Relaxed structures from a DFT study of Hf(OEt)4 adsorbed on TiN(111), with a full layer of O in the places of the next N, and H on one O in three

They can include metastable forms and reference structures, such as a clean host or a free molecule. Learned potentials proposed many of the starting structures, and made any amorphous part.

A slab (C8H27HfN63O46Ti84), relaxed in r2SCAN+rVV10 with the first 84 atoms held:
229
Lattice="13.6884 0 0 -6.8442 11.8545 0 0 0 34" pbc="T T F"
O 4.563 0 5
O 1.629 0.565 5
O 12.385 1.129 5
O 9.452 1.694 5
O 6.518 2.258 5
O 3.585 2.822 5
O 0.652 3.387 5
O -2.281 3.951 5
O 8.474 4.516 5
O 5.541 5.08 5
O 2.607 5.645 5
O -0.326 6.21 5
O -3.259 6.774 5
O 7.496 7.338 5
O 4.563 7.903 5
O 1.63 8.467 5
O -1.304 9.032 5
O -4.237 9.597 5
O 6.518 10.161 5
O 3.585 10.726 5
O 0.652 11.29 5
Ti 9.126 0 5.95
Ti 6.192 0.565 5.95
Ti 3.259 1.129 5.95
Ti 0.326 1.694 5.95
Ti 11.081 2.258 5.95
Ti 8.148 2.822 5.95
Ti 5.215 3.387 5.95
Ti 2.281 3.951 5.95
Ti -0.652 4.516 5.95
Ti 10.103 5.08 5.95
Ti 7.17 5.645 5.95
Ti 4.237 6.21 5.95
Ti 1.304 6.774 5.95
Ti -1.63 7.338 5.95
Ti -4.563 7.903 5.95
Ti 6.192 8.467 5.95
Ti 3.259 9.032 5.95
Ti 0.326 9.597 5.95
Ti -2.607 10.161 5.95
Ti -5.541 10.726 5.95
Ti 5.215 11.29 5.95
N 0 0 7.17
N 10.755 0.565 7.17
N 7.822 1.129 7.17
N 4.889 1.694 7.17
N 1.956 2.258 7.17
N -0.978 2.822 7.17
N 9.777 3.387 7.17
N 6.844 3.951 7.17
N 3.911 4.516 7.17
N 0.978 5.08 7.17
N -1.956 5.645 7.17
N 8.8 6.21 7.17
N 5.867 6.774 7.17
N 2.933 7.338 7.17
N 0 7.903 7.17
N -2.933 8.467 7.17
N 7.822 9.032 7.17
N 4.889 9.597 7.17
N 1.956 10.161 7.17
N -0.978 10.726 7.17
N -3.911 11.29 7.17
Ti 4.563 0 8.389
Ti 1.629 0.565 8.389
Ti 12.385 1.129 8.389
Ti 9.452 1.694 8.389
Ti 6.518 2.258 8.389
Ti 3.585 2.822 8.389
Ti 0.652 3.387 8.389
Ti -2.281 3.951 8.389
Ti 8.474 4.516 8.389
Ti 5.541 5.08 8.389
Ti 2.607 5.645 8.389
Ti -0.326 6.21 8.389
Ti -3.259 6.774 8.389
Ti 7.496 7.338 8.389
Ti 4.563 7.903 8.389
Ti 1.63 8.467 8.389
Ti -1.304 9.032 8.389
Ti -4.237 9.597 8.389
Ti 6.518 10.161 8.389
Ti 3.585 10.726 8.389
Ti 0.652 11.29 8.389
N 9.125 0.001 9.614
N 6.199 0.565 9.614
N 3.261 1.125 9.612
N 0.325 1.694 9.614
N 11.089 2.259 9.614
N 8.15 2.819 9.614
N 5.212 3.389 9.614
N 2.286 3.95 9.614
N -0.65 4.514 9.614
N 10.103 5.081 9.613
N 7.177 5.643 9.61
N 4.24 6.205 9.614
N 1.305 6.775 9.614
N -1.624 7.34 9.615
N -4.56 7.898 9.61
N 6.191 8.468 9.61
N 3.266 9.032 9.613
N 0.327 9.591 9.613
N -2.606 10.164 9.61
N -5.534 10.727 9.611
N 5.215 11.287 9.61
Ti 10.76 0.566 10.835
Ti 4.893 1.692 10.834
Ti 1.961 2.26 10.836
Ti 9.786 3.384 10.834
Ti 6.845 3.949 10.835
Ti 0.984 5.078 10.836
Ti -1.949 5.641 10.835
Ti 5.878 6.77 10.834
Ti 2.934 7.336 10.834
Ti -2.93 8.47 10.835
Ti 7.827 9.03 10.818
Ti 1.96 10.155 10.834
Ti -0.97 10.722 10.834
Ti -6.841 11.849 10.833
Ti 7.827 1.128 10.851
Ti -0.968 2.824 10.851
Ti 3.913 4.517 10.851
Ti 8.803 6.214 10.855
Ti 0.005 7.898 10.851
Ti 4.898 9.595 10.853
Ti -3.909 11.285 10.855
N 1.643 0.561 12.06
N 12.391 1.136 12.069
N 9.443 1.689 12.067
N 6.531 2.247 12.067
N 3.59 2.826 12.074
N 0.642 3.38 12.073
N -2.273 3.946 12.074
N 8.481 4.527 12.067
N 5.535 5.076 12.068
N 2.622 5.634 12.073
N -0.32 6.222 12.073
N -3.261 6.764 12.06
N 7.505 7.331 12.056
N 4.563 7.91 12.059
N 1.629 8.464 12.073
N -1.293 9.023 12.068
N -4.231 9.602 12.056
N 6.515 10.158 12.056
N 3.599 10.714 12.066
N 0.659 11.3 12.067
N -2.29 11.849 12.066
Ti 11.009 2.231 13.248
Ti 5.277 3.335 13.244
Ti 1.374 6.72 13.25
Ti -4.542 7.947 13.212
Ti 6.228 8.427 13.212
Ti 0.344 9.67 13.246
Ti -5.587 10.717 13.214
Ti 2.346 11.802 13.246
Ti 6.118 0.536 13.252
Ti 3.277 1.187 13.275
Ti 0.384 1.625 13.252
Ti 8.167 2.899 13.25
Ti 2.204 3.92 13.254
Ti -0.635 4.598 13.252
Ti 10.152 5.037 13.274
Ti 7.11 5.62 13.263
Ti 4.27 6.286 13.252
Ti -1.714 7.323 13.256
Ti 3.2 9.015 13.278
Ti -2.552 10.119 13.259
Ti 5.228 11.352 13.262
O 10.764 0.562 14.266
O 4.897 1.692 14.271
O 1.959 2.248 14.274
O 9.786 3.382 14.271
O 6.849 3.949 14.266
O 0.985 5.078 14.273
O -1.952 5.648 14.275
O 8.8 6.209 14.323
O 5.886 6.781 14.271
O 2.949 7.336 14.274
O -2.941 8.471 14.271
O 4.899 9.598 14.32
O 1.96 10.158 14.27
O -0.971 10.72 14.266
O -3.905 11.28 14.322
O 6.853 11.836 14.272
O 7.827 1.125 14.382
O -0.971 2.818 14.383
O 3.917 4.514 14.384
O 0.003 7.899 14.383
O 7.825 9.03 14.433
H 7.83 1.121 15.345
H -0.976 2.81 15.345
H 3.925 4.506 15.346
H 8.716 6.516 15.312
H 0.006 7.903 15.346
H 5.213 9.52 15.312
H -4.12 11.051 15.312
H 4.273 7.149 16.535
H 1.416 1.287 16.619
H -2.476 6.745 16.604
O 8.566 7.167 16.577
Hf 7.832 9.036 16.603
O 5.839 9.328 16.566
O -4.591 10.594 16.583
H 3.915 9.514 17.23
H 3.549 0.166 17.261
H 9.242 5.369 17.274
C 9.305 6.428 17.547
C 4.591 7.485 17.523
C 4.83 8.98 17.511
C -4.262 11.591 17.546
C 1.516 0.81 17.596
C -2.94 6.883 17.584
H 5.508 6.954 17.793
H 0.553 0.377 17.876
H -2.881 7.941 17.853
H 3.816 7.229 18.25
H 1.78 1.573 18.332
H -2.377 6.306 18.322
H 8.825 6.558 18.522
O 7.804 9.019 18.533
H 5.141 9.337 18.498
H -4.143 11.105 18.52
C 7.668 8.906 19.919
H 6.917 8.137 20.148
H 6.312 10.57 20.144
H 8.619 8.563 20.348
H -5.675 10.993 20.356
C 7.264 10.225 20.552
H 7.156 10.114 21.633

A slab (C8H27HfN63O46Ti84), relaxed in r2SCAN+rVV10 with the first 84 atoms held:
229
Lattice="13.6884 0 0 -6.8442 11.8545 0 0 0 34" pbc="T T F"
O 4.563 0 5
O 1.629 0.565 5
O 12.385 1.129 5
O 9.452 1.694 5
O 6.518 2.258 5
O 3.585 2.822 5
O 0.652 3.387 5
O -2.281 3.951 5
O 8.474 4.516 5
O 5.541 5.08 5
O 2.607 5.645 5
O -0.326 6.21 5
O -3.259 6.774 5
O 7.496 7.338 5
O 4.563 7.903 5
O 1.63 8.467 5
O -1.304 9.032 5
O -4.237 9.597 5
O 6.518 10.161 5
O 3.585 10.726 5
O 0.652 11.29 5
Ti 9.126 0 5.95
Ti 6.192 0.565 5.95
Ti 3.259 1.129 5.95
Ti 0.326 1.694 5.95
Ti 11.081 2.258 5.95
Ti 8.148 2.822 5.95
Ti 5.215 3.387 5.95
Ti 2.281 3.951 5.95
Ti -0.652 4.516 5.95
Ti 10.103 5.08 5.95
Ti 7.17 5.645 5.95
Ti 4.237 6.21 5.95
Ti 1.304 6.774 5.95
Ti -1.63 7.338 5.95
Ti -4.563 7.903 5.95
Ti 6.192 8.467 5.95
Ti 3.259 9.032 5.95
Ti 0.326 9.597 5.95
Ti -2.607 10.161 5.95
Ti -5.541 10.726 5.95
Ti 5.215 11.29 5.95
N 0 0 7.17
N 10.755 0.565 7.17
N 7.822 1.129 7.17
N 4.889 1.694 7.17
N 1.956 2.258 7.17
N -0.978 2.822 7.17
N 9.777 3.387 7.17
N 6.844 3.951 7.17
N 3.911 4.516 7.17
N 0.978 5.08 7.17
N -1.956 5.645 7.17
N 8.8 6.21 7.17
N 5.867 6.774 7.17
N 2.933 7.338 7.17
N 0 7.903 7.17
N -2.933 8.467 7.17
N 7.822 9.032 7.17
N 4.889 9.597 7.17
N 1.956 10.161 7.17
N -0.978 10.726 7.17
N -3.911 11.29 7.17
Ti 4.563 0 8.389
Ti 1.629 0.565 8.389
Ti 12.385 1.129 8.389
Ti 9.452 1.694 8.389
Ti 6.518 2.258 8.389
Ti 3.585 2.822 8.389
Ti 0.652 3.387 8.389
Ti -2.281 3.951 8.389
Ti 8.474 4.516 8.389
Ti 5.541 5.08 8.389
Ti 2.607 5.645 8.389
Ti -0.326 6.21 8.389
Ti -3.259 6.774 8.389
Ti 7.496 7.338 8.389
Ti 4.563 7.903 8.389
Ti 1.63 8.467 8.389
Ti -1.304 9.032 8.389
Ti -4.237 9.597 8.389
Ti 6.518 10.161 8.389
Ti 3.585 10.726 8.389
Ti 0.652 11.29 8.389
N 9.127 0.003 9.61
N 6.199 0.565 9.611
N 3.259 1.126 9.61
N 0.325 1.695 9.614
N 11.088 2.258 9.614
N 8.15 2.819 9.613
N 5.214 3.388 9.614
N 2.29 3.952 9.614
N -0.65 4.512 9.613
N 10.101 5.083 9.614
N 7.176 5.643 9.614
N 4.239 6.207 9.614
N 1.304 6.775 9.613
N -1.623 7.336 9.61
N -4.56 7.899 9.614
N 6.193 8.468 9.614
N 3.265 9.033 9.615
N 0.329 9.592 9.61
N -2.609 10.162 9.61
N -5.534 10.726 9.613
N 5.216 11.284 9.613
Ti 10.763 0.561 10.834
Ti 4.892 1.688 10.834
Ti 1.96 2.26 10.835
Ti 9.782 3.385 10.835
Ti 6.85 3.953 10.836
Ti 0.985 5.077 10.834
Ti -1.955 5.642 10.835
Ti 5.873 6.77 10.835
Ti 2.941 7.334 10.834
Ti -2.922 8.463 10.834
Ti 7.823 9.029 10.834
Ti 1.959 10.164 10.834
Ti -0.973 10.723 10.817
Ti -6.84 11.849 10.834
Ti 7.825 1.124 10.855
Ti -0.972 2.822 10.852
Ti 3.921 4.517 10.851
Ti 8.802 6.211 10.852
Ti 0.004 7.907 10.854
Ti 4.894 9.591 10.851
Ti -3.901 11.288 10.853
N 1.643 0.553 12.066
N 12.392 1.139 12.068
N 9.443 1.688 12.066
N 6.532 2.254 12.06
N 3.591 2.83 12.069
N 0.644 3.382 12.067
N -2.269 3.94 12.068
N 8.479 4.519 12.075
N 5.531 5.073 12.073
N 2.616 5.639 12.074
N -0.319 6.22 12.066
N -3.265 6.77 12.068
N 7.512 7.327 12.073
N 4.568 7.915 12.073
N 1.628 8.458 12.059
N -1.295 9.025 12.055
N -4.236 9.603 12.059
N 6.517 10.157 12.073
N 3.596 10.716 12.069
N 0.658 11.296 12.056
N -2.284 11.851 12.056
Ti 6.147 0.555 13.216
Ti 0.391 1.641 13.246
Ti 2.209 3.924 13.248
Ti -0.633 4.592 13.249
Ti 10.166 5.029 13.245
Ti 6.262 8.413 13.248
Ti 0.347 9.64 13.211
Ti -2.571 10.119 13.212
Ti 5.233 11.364 13.246
Ti 3.273 1.191 13.261
Ti 11.007 2.23 13.252
Ti 8.166 2.88 13.276
Ti 5.273 3.318 13.252
Ti 7.092 5.613 13.253
Ti 4.254 6.291 13.252
Ti 1.352 6.73 13.274
Ti -1.688 7.315 13.259
Ti -4.528 7.98 13.255
Ti 3.174 9.015 13.259
Ti -5.6 10.708 13.276
Ti 2.336 11.813 13.26
O 10.763 0.559 14.266
O 7.828 1.118 14.327
O 4.897 1.675 14.271
O 1.965 2.254 14.267
O 9.786 3.386 14.271
O 6.847 3.942 14.274
O 0.985 5.076 14.272
O -1.95 5.643 14.269
O 5.874 6.771 14.272
O 2.937 7.34 14.273
O 0.002 7.903 14.316
O -2.913 8.473 14.274
O 7.836 9.029 14.273
O 1.947 10.165 14.269
O -3.9 11.29 14.318
O -6.839 11.851 14.271
O -0.972 2.819 14.383
O 3.918 4.511 14.383
O 8.806 6.207 14.384
O 4.893 9.592 14.382
O -0.972 10.72 14.436
H 7.614 0.881 15.316
H -0.97 2.814 15.345
H 3.914 4.504 15.345
H 8.812 6.203 15.346
H -0.089 8.22 15.307
H 4.891 9.593 15.344
H -3.581 11.226 15.307
O 7.143 0.41 16.586
H 6.304 2.96 16.579
O -0.254 8.838 16.567
H -4.998 9.354 16.617
Hf -0.976 10.713 16.608
O -2.95 11.082 16.571
H -1.034 6.285 16.662
H 1.109 7.463 17.223
H 8.409 1.84 17.314
H -4.749 11.756 17.268
C 0.141 7.871 17.534
C -3.988 11.017 17.544
C 7.432 1.411 17.56
C 6.363 2.484 17.56
C -0.893 6.769 17.631
C -4.589 9.628 17.593
H 5.388 2.05 17.797
H -3.826 8.895 17.867
H -1.855 7.176 17.953
H 6.593 3.249 18.306
H -5.392 9.585 18.332
H -0.577 6.013 18.354
H 7.508 0.93 18.54
H 0.278 8.375 18.496
O -0.998 10.7 18.536
H -3.572 11.304 18.516
C -1.001 10.702 19.933
H -1.463 8.605 20.158
H -2.879 9.662 20.163
H 0.032 10.612 20.297
H -1.384 11.667 20.293
C -1.844 9.571 20.494
H -1.828 9.587 21.586

A slab (C8H27HfN63O46Ti84), relaxed in r2SCAN+rVV10 with the first 84 atoms held:
229
Lattice="13.6884 0 0 -6.8442 11.8545 0 0 0 34" pbc="T T F"
O 4.563 0 5
O 1.629 0.565 5
O 12.385 1.129 5
O 9.452 1.694 5
O 6.518 2.258 5
O 3.585 2.822 5
O 0.652 3.387 5
O -2.281 3.951 5
O 8.474 4.516 5
O 5.541 5.08 5
O 2.607 5.645 5
O -0.326 6.21 5
O -3.259 6.774 5
O 7.496 7.338 5
O 4.563 7.903 5
O 1.63 8.467 5
O -1.304 9.032 5
O -4.237 9.597 5
O 6.518 10.161 5
O 3.585 10.726 5
O 0.652 11.29 5
Ti 9.126 0 5.95
Ti 6.192 0.565 5.95
Ti 3.259 1.129 5.95
Ti 0.326 1.694 5.95
Ti 11.081 2.258 5.95
Ti 8.148 2.822 5.95
Ti 5.215 3.387 5.95
Ti 2.281 3.951 5.95
Ti -0.652 4.516 5.95
Ti 10.103 5.08 5.95
Ti 7.17 5.645 5.95
Ti 4.237 6.21 5.95
Ti 1.304 6.774 5.95
Ti -1.63 7.338 5.95
Ti -4.563 7.903 5.95
Ti 6.192 8.467 5.95
Ti 3.259 9.032 5.95
Ti 0.326 9.597 5.95
Ti -2.607 10.161 5.95
Ti -5.541 10.726 5.95
Ti 5.215 11.29 5.95
N 0 0 7.17
N 10.755 0.565 7.17
N 7.822 1.129 7.17
N 4.889 1.694 7.17
N 1.956 2.258 7.17
N -0.978 2.822 7.17
N 9.777 3.387 7.17
N 6.844 3.951 7.17
N 3.911 4.516 7.17
N 0.978 5.08 7.17
N -1.956 5.645 7.17
N 8.8 6.21 7.17
N 5.867 6.774 7.17
N 2.933 7.338 7.17
N 0 7.903 7.17
N -2.933 8.467 7.17
N 7.822 9.032 7.17
N 4.889 9.597 7.17
N 1.956 10.161 7.17
N -0.978 10.726 7.17
N -3.911 11.29 7.17
Ti 4.563 0 8.389
Ti 1.629 0.565 8.389
Ti 12.385 1.129 8.389
Ti 9.452 1.694 8.389
Ti 6.518 2.258 8.389
Ti 3.585 2.822 8.389
Ti 0.652 3.387 8.389
Ti -2.281 3.951 8.389
Ti 8.474 4.516 8.389
Ti 5.541 5.08 8.389
Ti 2.607 5.645 8.389
Ti -0.326 6.21 8.389
Ti -3.259 6.774 8.389
Ti 7.496 7.338 8.389
Ti 4.563 7.903 8.389
Ti 1.63 8.467 8.389
Ti -1.304 9.032 8.389
Ti -4.237 9.597 8.389
Ti 6.518 10.161 8.389
Ti 3.585 10.726 8.389
Ti 0.652 11.29 8.389
N 9.127 0.003 9.61
N 6.199 0.566 9.611
N 3.259 1.126 9.61
N 0.325 1.695 9.614
N 11.088 2.258 9.614
N 8.15 2.819 9.613
N 5.214 3.387 9.614
N 2.289 3.953 9.614
N -0.65 4.512 9.614
N 10.101 5.082 9.614
N 7.176 5.643 9.614
N 4.238 6.207 9.614
N 1.304 6.775 9.613
N -1.623 7.336 9.61
N -4.56 7.899 9.613
N 6.193 8.469 9.614
N 3.265 9.033 9.614
N 0.329 9.592 9.61
N -2.609 10.162 9.611
N -5.535 10.726 9.613
N 5.217 11.284 9.613
Ti 10.763 0.561 10.834
Ti 4.892 1.688 10.834
Ti 1.96 2.26 10.835
Ti 9.782 3.385 10.835
Ti 6.849 3.953 10.835
Ti 0.985 5.077 10.835
Ti -1.955 5.642 10.834
Ti 5.873 6.771 10.833
Ti 2.94 7.334 10.835
Ti -2.922 8.463 10.834
Ti 7.823 9.029 10.835
Ti 1.959 10.163 10.835
Ti -0.973 10.723 10.818
Ti -6.839 11.849 10.835
Ti 7.825 1.124 10.854
Ti -0.972 2.822 10.853
Ti 3.921 4.516 10.85
Ti 8.802 6.211 10.851
Ti 0.004 7.906 10.854
Ti 4.893 9.592 10.851
Ti -3.902 11.288 10.853
N 1.642 0.551 12.066
N 12.391 1.139 12.069
N 9.442 1.689 12.065
N 6.532 2.254 12.061
N 3.592 2.831 12.069
N 0.644 3.382 12.068
N -2.268 3.941 12.069
N 8.479 4.519 12.074
N 5.53 5.073 12.072
N 2.615 5.639 12.074
N -0.317 6.219 12.065
N -3.266 6.769 12.067
N 7.511 7.327 12.072
N 4.568 7.915 12.072
N 1.628 8.457 12.06
N -1.294 9.026 12.055
N -4.237 9.604 12.061
N 6.518 10.158 12.074
N 3.597 10.715 12.068
N 0.656 11.295 12.055
N -2.284 11.849 12.055
Ti 6.146 0.556 13.216
Ti 0.392 1.641 13.247
Ti 2.209 3.923 13.25
Ti 10.167 5.029 13.247
Ti 4.255 6.29 13.25
Ti 6.261 8.413 13.247
Ti 0.349 9.639 13.214
Ti -2.572 10.119 13.214
Ti 5.232 11.364 13.248
Ti 2.334 11.814 13.25
Ti 3.273 1.188 13.252
Ti 11.006 2.229 13.252
Ti 8.165 2.882 13.278
Ti 5.274 3.318 13.255
Ti -0.634 4.594 13.251
Ti 7.092 5.614 13.251
Ti 1.353 6.731 13.278
Ti -1.684 7.314 13.251
Ti -4.529 7.981 13.256
Ti 3.174 9.016 13.26
Ti -5.6 10.706 13.282
O 10.759 0.558 14.269
O 7.825 1.12 14.324
O 4.896 1.674 14.27
O 1.967 2.253 14.27
O 9.786 3.386 14.272
O 6.848 3.945 14.271
O 0.986 5.075 14.272
O -1.95 5.647 14.27
O 5.874 6.771 14.271
O 2.939 7.339 14.27
O 0.003 7.904 14.32
O -2.913 8.472 14.268
O 7.834 9.027 14.269
O 1.948 10.166 14.271
O -3.899 11.287 14.324
O -6.839 11.852 14.272
O -0.972 2.819 14.383
O 3.918 4.512 14.384
O 8.805 6.207 14.385
O 4.892 9.592 14.384
O -0.972 10.72 14.433
H 7.65 0.856 15.312
H -0.971 2.814 15.345
H 3.924 4.521 15.346
H 8.79 6.199 15.347
H -0.15 8.192 15.314
H 4.899 9.58 15.346
H -3.582 11.273 15.312
H -2.662 7.201 16.54
O 7.294 0.288 16.581
H 3.355 2.024 16.566
O -0.489 8.765 16.558
Hf -0.969 10.723 16.604
O -2.901 11.264 16.577
H 3.065 11.526 16.578
H -0.269 6.817 17.134
H 8.62 1.691 17.253
H -4.743 11.836 17.252
C 3.152 0.114 17.531
C 8.274 0.689 17.534
C -2.289 7.462 17.531
C -0.797 7.716 17.472
C 3.513 1.585 17.553
C 2.589 11.57 17.559
H 4.563 1.717 17.829
H 2.24 10.568 17.825
H -2.819 8.355 17.874
H -2.51 6.644 18.222
H 10.178 0.029 18.296
H 2.895 2.118 18.279
H 7.794 0.758 18.515
H -0.407 7.988 18.459
O -0.973 10.689 18.533
H -3.54 11.512 18.515
C -1.036 10.513 19.917
H 0.756 9.319 20.063
H -1.725 9.689 20.146
H 1.017 11.047 20.319
H -1.454 11.418 20.378
C 0.331 10.22 20.507
H 0.258 10.072 21.587

A slab (C8H27HfN63O46Ti84), relaxed in r2SCAN+rVV10 with the first 84 atoms held:
229
Lattice="13.6884 0 0 -6.8442 11.8545 0 0 0 34" pbc="T T F"
O 4.563 0 5
O 1.629 0.565 5
O 12.385 1.129 5
O 9.452 1.694 5
O 6.518 2.258 5
O 3.585 2.822 5
O 0.652 3.387 5
O -2.281 3.951 5
O 8.474 4.516 5
O 5.541 5.08 5
O 2.607 5.645 5
O -0.326 6.21 5
O -3.259 6.774 5
O 7.496 7.338 5
O 4.563 7.903 5
O 1.63 8.467 5
O -1.304 9.032 5
O -4.237 9.597 5
O 6.518 10.161 5
O 3.585 10.726 5
O 0.652 11.29 5
Ti 9.126 0 5.95
Ti 6.192 0.565 5.95
Ti 3.259 1.129 5.95
Ti 0.326 1.694 5.95
Ti 11.081 2.258 5.95
Ti 8.148 2.822 5.95
Ti 5.215 3.387 5.95
Ti 2.281 3.951 5.95
Ti -0.652 4.516 5.95
Ti 10.103 5.08 5.95
Ti 7.17 5.645 5.95
Ti 4.237 6.21 5.95
Ti 1.304 6.774 5.95
Ti -1.63 7.338 5.95
Ti -4.563 7.903 5.95
Ti 6.192 8.467 5.95
Ti 3.259 9.032 5.95
Ti 0.326 9.597 5.95
Ti -2.607 10.161 5.95
Ti -5.541 10.726 5.95
Ti 5.215 11.29 5.95
N 0 0 7.17
N 10.755 0.565 7.17
N 7.822 1.129 7.17
N 4.889 1.694 7.17
N 1.956 2.258 7.17
N -0.978 2.822 7.17
N 9.777 3.387 7.17
N 6.844 3.951 7.17
N 3.911 4.516 7.17
N 0.978 5.08 7.17
N -1.956 5.645 7.17
N 8.8 6.21 7.17
N 5.867 6.774 7.17
N 2.933 7.338 7.17
N 0 7.903 7.17
N -2.933 8.467 7.17
N 7.822 9.032 7.17
N 4.889 9.597 7.17
N 1.956 10.161 7.17
N -0.978 10.726 7.17
N -3.911 11.29 7.17
Ti 4.563 0 8.389
Ti 1.629 0.565 8.389
Ti 12.385 1.129 8.389
Ti 9.452 1.694 8.389
Ti 6.518 2.258 8.389
Ti 3.585 2.822 8.389
Ti 0.652 3.387 8.389
Ti -2.281 3.951 8.389
Ti 8.474 4.516 8.389
Ti 5.541 5.08 8.389
Ti 2.607 5.645 8.389
Ti -0.326 6.21 8.389
Ti -3.259 6.774 8.389
Ti 7.496 7.338 8.389
Ti 4.563 7.903 8.389
Ti 1.63 8.467 8.389
Ti -1.304 9.032 8.389
Ti -4.237 9.597 8.389
Ti 6.518 10.161 8.389
Ti 3.585 10.726 8.389
Ti 0.652 11.29 8.389
N 9.126 0.001 9.613
N 6.199 0.562 9.61
N 3.262 1.125 9.614
N 0.327 1.695 9.614
N 11.087 2.259 9.615
N 8.151 2.818 9.61
N 5.213 3.388 9.611
N 2.288 3.951 9.613
N -0.65 4.51 9.613
N 10.105 5.083 9.61
N 7.177 5.646 9.611
N 4.237 6.206 9.61
N 1.303 6.775 9.614
N -1.623 7.339 9.614
N -4.561 7.9 9.612
N 6.191 8.468 9.614
N 3.267 9.033 9.614
N 0.328 9.592 9.613
N -2.61 10.163 9.614
N -5.535 10.724 9.614
N 5.217 11.288 9.614
Ti 10.763 0.56 10.834
Ti 4.899 1.689 10.835
Ti 1.956 2.255 10.835
Ti 9.781 3.39 10.835
Ti 6.849 3.949 10.817
Ti 0.982 5.075 10.835
Ti -1.948 5.641 10.835
Ti 5.869 6.768 10.833
Ti 2.938 7.34 10.835
Ti -2.929 8.465 10.835
Ti 7.827 9.034 10.835
Ti 1.963 10.158 10.834
Ti -0.977 10.723 10.834
Ti -6.838 11.851 10.835
Ti 7.825 1.133 10.854
Ti -0.973 2.817 10.851
Ti 3.92 4.514 10.853
Ti 8.802 6.204 10.855
Ti 0.005 7.902 10.852
Ti 4.898 9.597 10.851
Ti -3.909 11.292 10.851
N 1.645 0.553 12.073
N 12.39 1.141 12.073
N 9.45 1.684 12.059
N 6.527 2.251 12.055
N 3.585 2.829 12.06
N 0.651 3.384 12.074
N -2.27 3.941 12.069
N 8.479 4.522 12.055
N 5.537 5.077 12.055
N 2.621 5.633 12.066
N -0.32 6.219 12.068
N -3.269 6.77 12.066
N 7.51 7.335 12.06
N 4.57 7.911 12.069
N 1.621 8.463 12.067
N -1.291 9.021 12.068
N -4.232 9.599 12.074
N 6.508 10.154 12.072
N 3.593 10.72 12.073
N 0.659 11.3 12.065
N -2.288 11.85 12.068
Ti 0.395 1.64 13.248
Ti 8.17 2.868 13.212
Ti 5.25 3.345 13.213
Ti -0.635 4.59 13.248
Ti 7.124 5.636 13.216
Ti 1.368 6.721 13.247
Ti 3.187 9.004 13.248
Ti 0.345 9.673 13.249
Ti -2.545 10.109 13.244
Ti 6.134 0.54 13.255
Ti 3.294 1.207 13.257
Ti 10.995 2.242 13.26
Ti 2.223 3.935 13.278
Ti 10.155 5.041 13.252
Ti 4.249 6.271 13.26
Ti -1.705 7.309 13.252
Ti -4.546 7.962 13.279
Ti 6.252 8.398 13.255
Ti -5.619 10.694 13.253
Ti 5.232 11.372 13.251
Ti 2.331 11.81 13.274
O 10.759 0.566 14.272
O 7.824 1.128 14.315
O 4.909 1.699 14.274
O 1.968 2.255 14.273
O 9.77 3.392 14.271
O 3.924 4.516 14.319
O 0.982 5.078 14.272
O -1.951 5.638 14.27
O 8.802 6.201 14.326
O 5.874 6.754 14.269
O 2.942 7.335 14.267
O -2.925 8.466 14.271
O 7.825 9.025 14.271
O 1.962 10.156 14.272
O -0.972 10.724 14.268
O -6.837 11.853 14.272
O -0.975 2.818 14.384
O 6.848 3.946 14.437
O 0.005 7.9 14.383
O 4.895 9.592 14.382
O -3.905 11.288 14.383
H 7.719 1.432 15.304
H -0.97 2.809 15.347
H 4.254 4.471 15.309
H 8.603 5.951 15.316
H 0.008 7.896 15.345
H 4.898 9.584 15.344
H -3.902 11.283 15.346
O 7.515 2.038 16.571
Hf 6.855 3.931 16.608
O 4.892 4.372 16.569
H 10.825 4.804 16.597
O 8.211 5.414 16.582
H 2.692 2.856 16.661
H -0.382 11.434 16.652
H 8.706 0.524 17.252
H 3.176 5.243 17.259
H 9.521 6.816 17.289
C 7.782 1.034 17.545
C 3.86 4.436 17.548
C 6.633 0.051 17.623
C 3.12 3.118 17.631
C 10.345 4.842 17.577
C 9.179 5.809 17.552
H 10.001 3.836 17.835
H 5.715 0.564 17.922
H 3.802 2.319 17.933
H -2.604 5.155 18.318
H 2.313 3.178 18.364
H 0.004 11.125 18.357
H 7.954 1.522 18.509
O 6.856 3.905 18.536
H 4.309 4.701 18.511
H 8.69 5.86 18.531
C 6.889 3.898 19.933
H 6.227 1.855 20.163
H 4.923 3.048 20.203
H 7.917 3.704 20.269
H 6.613 4.893 20.307
C 5.952 2.853 20.51
H 5.995 2.862 21.601
